Relaxed surfaces of PGaSiN4 (R-3)

Miller indices refer to the conventional cell with roughly a = 13.3 Å, c = 8.8 Å. A slab's termination, or an adsorbate's site, needn't be the most stable one. Unless it was free, the lattice is the bulk crystal's, which may come from another functional.

A (0001) slab (24 Ga, 96 N, 24 P and 24 Si atoms), relaxed in r2SCAN:
168
Lattice="13.2924 0 0 6.6462 11.5116 0 0 0 24.6226" pbc="T T F"
N 11.808 4.567 6.684
N 16.76 7.908 6.684
N 11.391 10.526 6.684
N 3.299 1.286 7.122
N 10.564 2.179 7.122
N 14.014 6.152 7.093
N 11.661 7.824 7.093
N 6.158 8.024 7.122
N 14.285 9.026 7.093
P 11.863 3.122 7.238
Si 12.292 6.133 7.236
Si 15.162 7.544 7.236
P 17.984 8.678 7.238
Si 12.505 9.324 7.236
P 10.112 11.201 7.238
Ga 5.159 2.352 7.316
Ga 8.711 3.257 7.316
Ga 6.151 5.881 7.316
N 7.019 2.007 7.432
N 4.922 4.442 7.432
N 8.08 5.041 7.432
N 13.091 2.463 8.081
N 17.941 10.071 8.081
N 8.927 10.468 8.081
Ga 10.463 0.422 8.277
Ga 1.828 2.252 8.277
Ga 7.73 8.816 8.277
N 8.582 0.057 8.473
N 2.452 4.063 8.473
N 8.987 7.369 8.473
Si 14.637 5.372 8.565
Si 10.674 7.674 8.565
Si 14.649 9.955 8.565
P 7.724 1.439 8.789
P 4.078 4.116 8.789
P 8.219 5.935 8.789
N 11.458 6.167 8.792
N 15.55 6.805 8.792
N 12.951 10.03 8.792
N 4.502 2.586 9.107
N 8.836 2.572 9.107
N 6.682 6.332 9.107
Ga 12.323 2.303 9.894
N 13.508 5.058 9.864
N 10.966 8.809 9.864
N 15.485 9.134 9.864
Ga 18.464 9.486 9.894
Ga 9.173 11.213 9.894
N 11.204 0.774 10.047
N 1.762 1.434 10.047
N 11.124 3.829 10.016
N 4.449 7.685 10.016
N 7.055 9.282 10.047
N 11.094 11.488 10.016
P 11.883 5.3 10.078
P 16.088 7.607 10.078
P 11.988 10.095 10.078
N 6.835 1.372 10.205
N 4.464 4.919 10.205
N 8.722 5.199 10.205
Si 5.091 1.554 10.284
Si 9.436 3.597 10.284
Si 5.494 6.338 10.284
P 10.622 0.168 11.428
P 1.529 2.242 11.428
N 11.521 6.139 11.394
N 15.543 6.874 11.394
P 7.871 9.08 11.428
N 12.895 9.989 11.394
N 8.98 0.14 11.508
N 2.325 3.677 11.508
Ga 14.528 5.27 11.489
N 8.716 7.673 11.508
Ga 10.64 7.819 11.489
Ga 14.791 9.912 11.489
N 13.207 2.521 11.589
N 17.833 10.142 11.589
N 8.92 10.338 11.589
Si 7.854 1.422 11.653
Si 3.998 4.012 11.653
Si 8.169 6.056 11.653
N 4.754 2.424 11.781
N 8.851 2.871 11.781
N 6.415 6.195 11.781
N 11.142 0.952 12.812
N 1.947 1.399 12.812
N 6.932 9.139 12.812
Si 12.14 2.401 12.94
Si 18.471 9.278 12.94
Si 9.349 11.322 12.94
N 6.787 1.301 13.004
N 4.427 4.996 13.004
N 8.807 5.192 13.004
N 4.376 0.146 13.085
N 11.013 3.683 13.085
Ga 11.848 5.423 13.103
Ga 16 7.515 13.103
N 4.632 7.662 13.085
Ga 12.112 10.064 13.103
P 5.172 1.581 13.165
P 9.372 3.654 13.165
N 13.744 5.345 13.198
P 5.477 6.255 13.165
N 11.097 8.461 13.198
N 15.119 9.196 13.198
Si 10.558 0.225 14.309
Si 1.61 2.269 14.309
Si 7.853 8.996 14.309
N 13.158 2.451 14.388
N 17.918 10.135 14.388
N 8.883 10.415 14.388
N 4.939 2.389 14.546
N 8.789 3.049 14.546
P 14.652 5.239 14.515
N 6.293 6.053 14.546
P 10.551 7.728 14.515
P 14.756 10.035 14.515
N 2.254 3.847 14.577
N 8.898 7.649 14.577
N 15.515 11.505 14.577
Ga 7.671 1.52 14.699
Ga 4.174 4.122 14.699
Ga 8.176 5.849 14.699
N 11.154 6.2 14.729
N 15.673 6.525 14.729
N 13.132 10.276 14.729
N 2.199 1.237 15.486
N 11.157 1.251 15.486
N 6.665 9.002 15.486
P 12.27 2.384 15.804
N 13.688 5.305 15.8
N 11.09 8.529 15.8
N 15.182 9.168 15.8
P 18.42 9.399 15.804
P 9.269 11.218 15.804
Si 11.991 5.379 16.028
Si 15.966 7.66 16.028
Si 12.003 9.962 16.028
N 11.411 3.766 16.12
N 17.653 7.965 16.12
N 10.895 11.271 16.12
Ga 4.873 1.571 16.315
Ga 9.53 3.401 16.315
Ga 5.617 6.519 16.315
N 6.902 1.36 16.512
N 4.42 4.867 16.512
N 8.698 5.263 16.512
N 12.974 1.816 17.161
N 18.56 10.294 17.161
N 8.425 10.892 17.161
Ga 11.282 0.566 17.277
Ga 1.542 1.471 17.277
Ga 7.196 9.453 17.277
P 8.13 0.7 17.355
P 3.235 4.133 17.355
Si 14.135 6.01 17.356
P 8.656 6.656 17.355
Si 11.477 7.79 17.356
Si 14.347 9.201 17.356
N 9.43 1.644 17.471
N 3.402 2.537 17.471
N 12.355 6.309 17.499
N 7.189 7.31 17.471
N 14.979 7.511 17.499
N 12.626 9.182 17.499
N 15.249 4.808 17.908
N 9.879 7.426 17.908
N 14.831 10.767 17.908

A (11-20) slab (12 Ga, 48 N, 12 P and 12 Si atoms), relaxed in r2SCAN:
84
Lattice="8.2248 0 0 3.1918 8.2806 0 0 0 25.9886" pbc="T T F"
N 6.256 6.301 7.247
N 5.648 3.286 7.282
N 1.843 1.504 7.371
N 2.822 4.718 7.465
P 2.523 6.217 7.537
N 9.343 6.869 7.523
Si 0.492 0.607 7.591
N 4.372 0.703 7.636
N 3.749 7.214 7.693
N 7.203 1.21 7.788
N 8.181 3.785 7.88
Ga 7.772 5.654 7.932
P 6.856 2.882 8.133
Ga 1.684 3.315 8.076
Si 5.807 0.183 8.189
P 3.116 1.108 8.411
Ga 4.42 3.972 8.379
Si 5.333 6.683 8.501
N 3.176 2.583 9.24
N 5.587 8.217 9.408
N 4.805 5.446 9.595
N 6.635 2.809 9.798
N 5.827 0.117 9.949
N 8.079 5.854 9.904
Ga 7.269 4.357 10.76
P 8.385 7.116 10.827
Si 6.271 1.544 10.879
Ga 3.367 2.703 11.199
P 4.495 5.457 11.2
Si 5.532 8.174 11.162
N 3.231 4.548 11.56
N 4.223 7.072 11.576
N 7.069 7.622 11.678
N 2.021 1.453 11.825
N 8.63 3.582 11.836
N 7.633 1.062 11.88
N 5.022 2.058 11.944
N 5.858 4.935 11.944
N 9.557 6.8 11.951
P 8.842 2.104 12.397
Ga 9.814 4.942 12.416
Si 10.991 7.664 12.368
P 5.091 2.036 13.592
Si 6.134 4.757 13.621
Ga 7.311 7.479 13.572
N 8.911 2.083 14.044
N 7.567 5.621 14.038
N 3.042 7.486 14.044
N 6.3 3.078 14.108
N 5.303 0.558 14.153
N 3.688 2.687 14.163
N 10.056 4.798 14.31
N 4.677 5.349 14.413
N 5.669 7.873 14.428
Ga 2.341 1.437 14.79
Si 3.368 4.246 14.826
P 4.405 6.964 14.789
Si 7.662 2.596 15.109
P 8.74 5.305 15.162
Ga 9.856 8.064 15.228
N 8.106 4.023 16.04
N 9.046 6.567 16.085
N 7.298 1.331 16.19
N 4.095 6.975 16.394
N 3.313 4.203 16.58
N 2.532 1.557 16.749
Si 3.567 5.738 17.488
Ga 1.288 0.168 17.61
P 2.593 3.032 17.577
Si 8.126 3.958 17.8
Ga 4.025 0.825 17.913
P 7.077 1.258 17.856
N 5.752 0.355 18.109
Ga 9.353 6.767 18.057
N 6.73 2.931 18.2
N 5.151 5.206 18.296
N 1.336 3.437 18.352
Si 5.216 3.534 18.397
N 7.782 5.551 18.466
P 6.377 6.204 18.452
N 6.078 7.702 18.523
N 3.865 2.637 18.617
N 8.285 0.854 18.706
N 2.644 6.12 18.742

A (21-31) slab (18 Ga, 72 N, 18 P and 18 Si atoms), relaxed in r2SCAN:
126
Lattice="8.2248 0 0 0.6753 14.0872 0 0 0 26.5563" pbc="T T F"
N 3.834 0.946 6.801
Si 3.6 2.388 7.53
N 7.274 2.283 7.684
Si 4.754 0.061 7.815
N 4.864 3.396 7.957
N 5.678 12.536 7.995
N 2.569 8.281 8.069
N 2.169 2.933 8.172
N 5.724 8.463 8.421
Ga 4.106 9.274 8.379
N 8.776 13.075 8.371
Si 0.453 2.528 8.493
P 6.087 2.515 8.686
Ga 7.823 11.554 8.684
N 0.445 4.276 9.009
P 1.431 8.685 9.017
N 5.38 1.046 9.105
N 0.826 10.133 9.138
Ga 4.821 4.854 9.19
N 3.837 10.958 9.211
P 1.99 4.122 9.421
N 3.042 5.307 9.419
P 5.133 11.878 9.373
N 0.682 1.236 9.719
N 5.997 6.164 9.741
P 5.738 7.771 9.822
P 0.798 13.716 9.772
N 6.453 11.042 9.863
N 6.235 3.393 10.11
Ga 7.411 5.015 10.172
N 1.173 7.611 10.205
Ga 2.21 11.059 10.165
N 4.84 13.133 10.481
Si 5.469 0.215 10.641
Ga 2.902 6.791 10.596
N 4.294 8.102 10.682
N 1.975 12.893 10.665
N 7.692 13.628 10.793
N 1.97 3.381 10.872
N 6.881 8.388 10.941
Si 1.294 1.845 11.221
Si 6.754 10.096 11.251
Si 8.263 7.526 11.516
Si 3.413 13.326 11.479
N 2.442 9.898 11.734
N 8.081 5.837 11.807
N 2.602 0.921 11.888
Ga 6.515 2.673 11.922
N 5.205 1.26 11.977
Si 3.982 9.154 12.012
N 8.171 10.702 12.027
N 5.291 10.312 12.215
N 8.217 1.846 12.333
N 3.002 6.098 12.368
Ga 7.891 12.593 12.384
Ga 2.352 4.333 12.466
P 3.831 1.574 12.816
P 1.166 9.895 12.781
N 3.663 12.354 12.866
N 0.629 8.321 12.974
N 3.67 3.137 13.074
N 6.466 4.15 13.124
P 7.742 5.106 13.253
P 5.025 11.556 13.303
N 6.301 12.512 13.433
N 0.872 13.525 13.482
N 3.914 8.341 13.582
P 8.26 1 13.74
N 0.88 4.308 13.69
P 3.376 6.767 13.776
Ga 2.19 12.329 14.091
N 3.875 0.729 14.223
Ga 4.877 4.069 14.173
N 1.54 10.564 14.188
N 7.476 6.35 14.341
N 4.596 5.96 14.529
Si 0.56 7.507 14.545
N 6.887 1.315 14.579
Ga 6.252 13.989 14.634
N 1.265 1.653 14.668
N 4.686 10.824 14.749
N 2.1 6.764 14.822
Si 4.504 9.135 15.04
Si 1.13 3.335 15.077
Si 2.574 0.729 15.335
Si 6.014 6.566 15.305
N 5.886 8.273 15.615
N 2.572 13.281 15.684
N 5.075 3.033 15.764
Si 6.623 2.36 15.916
N 2.567 3.769 15.891
N 8.473 8.56 15.874
Ga 1.641 9.87 15.96
N 7.927 3.529 16.075
Ga 2.333 5.603 16.392
N 3.37 9.05 16.351
Ga 5.357 11.647 16.385
N 6.532 13.269 16.446
N 6.314 5.62 16.694
P 7.029 8.891 16.734
N 3.185 1.338 16.837
P 3.745 2.946 16.785
N 6.77 10.498 16.816
N 1.5 11.355 17.137
P 2.552 12.54 17.135
P 7.634 4.784 17.183
N 0.706 5.704 17.346
N 3.716 6.529 17.419
Ga 7.946 11.808 17.367
N 6.712 1.529 17.451
P 3.111 7.977 17.539
N 4.098 12.386 17.547
P 6.005 0.059 17.87
Ga 4.945 5.108 17.873
Si 3.414 0.046 18.064
N 7.043 8.198 18.135
N 3.992 3.587 18.185
Ga 0.437 7.388 18.178
N 2.374 13.729 18.384
N 1.974 8.381 18.487
N 7.089 4.126 18.561
N 7.903 13.266 18.599
Si 7.338 2.513 18.741
N 4.818 0.292 18.872
Si 0.268 0.187 19.026
N 8.258 1.629 19.755

A (10-11) slab (12 Ga, 48 N, 12 P and 12 Si atoms), relaxed in r2SCAN:
84
Lattice="8.2248 0 0 -2.5165 7.8303 0 0 0 28.6163" pbc="T T F"
N 6.408 5.176 7.655
N 0.149 0.191 7.859
P 5.556 6.507 7.91
Ga 0.008 4.631 7.984
N 5.19 2.766 8.3
N 3.1 1.064 8.406
Ga 6.949 1.598 8.359
N 1.369 5.598 8.537
N 4.273 5.819 8.624
Si 5.295 4.337 8.822
N -0.144 2.972 8.872
N 5.681 0.491 9.081
P 4.377 1.551 9.089
Ga 1.675 0.403 9.258
Si 3.548 6.895 9.886
Si 0.841 5.756 10.1
N -0.762 6.52 10.185
P 0.179 2.82 10.469
N 5.684 4.517 10.518
N 1.327 1.689 10.727
N 4.207 2.143 10.709
N 2.168 6.583 10.889
N 4.966 7.069 10.885
N 0.682 4.264 11.097
P 6.203 6.011 11.121
N 7.052 2.259 11.231
Si 5.522 3.024 11.442
Si 2.78 1.786 11.657
Ga 7.287 0.614 12.209
N 3.053 0.257 12.403
P 1.894 7.159 12.427
N -1.618 5.895 12.658
N 2.589 3.102 12.825
Si 1.208 4.198 12.761
N 5.657 0.121 13.022
N 5.202 3.291 13.119
N 1.542 5.803 13.298
Ga -0.868 7.41 13.517
N 0.262 0.858 13.66
N 0.012 3.505 13.774
Ga 6.566 4.439 13.862
P 3.793 3.195 13.983
P 0.074 2.11 14.634
Ga 5.526 0.866 14.755
N 3.855 1.8 14.842
N 3.605 4.447 14.957
Ga 2.219 5.725 15.099
N -0.191 7.332 15.318
N 6.89 2.013 15.497
N 6.435 5.184 15.594
N 1.278 2.203 15.791
Si 2.659 1.107 15.855
N 2.969 7.24 15.958
N 0.814 5.047 16.213
P -0.544 5.976 16.189
Ga 4.805 4.691 16.407
Si 1.087 3.519 16.959
Si 6.57 2.28 17.174
N 5.039 3.045 17.386
N 3.185 1.041 17.52
P 3.373 7.124 17.495
N 4.609 6.066 17.732
N -0.817 6.552 17.727
N -0.34 3.162 17.907
N 2.54 3.616 17.889
N 6.408 0.788 18.098
P 3.689 2.485 18.147
N 2.113 6.615 18.431
Si 0.51 7.379 18.516
Si 6.028 6.241 18.73
Ga 2.192 4.902 19.359
P -0.51 3.754 19.528
N 6.411 4.814 19.536
N 4.011 2.333 19.745
Si 6.797 0.967 19.794
N 5.303 7.316 19.992
N -0.019 7.537 20.079
N 0.767 4.241 20.21
N 6.902 2.538 20.316
Ga 5.143 3.707 20.257
Ga 3.859 0.673 20.632
P 4.02 6.628 20.706
N 3.718 5.114 20.757
N 5.684 0.129 20.961
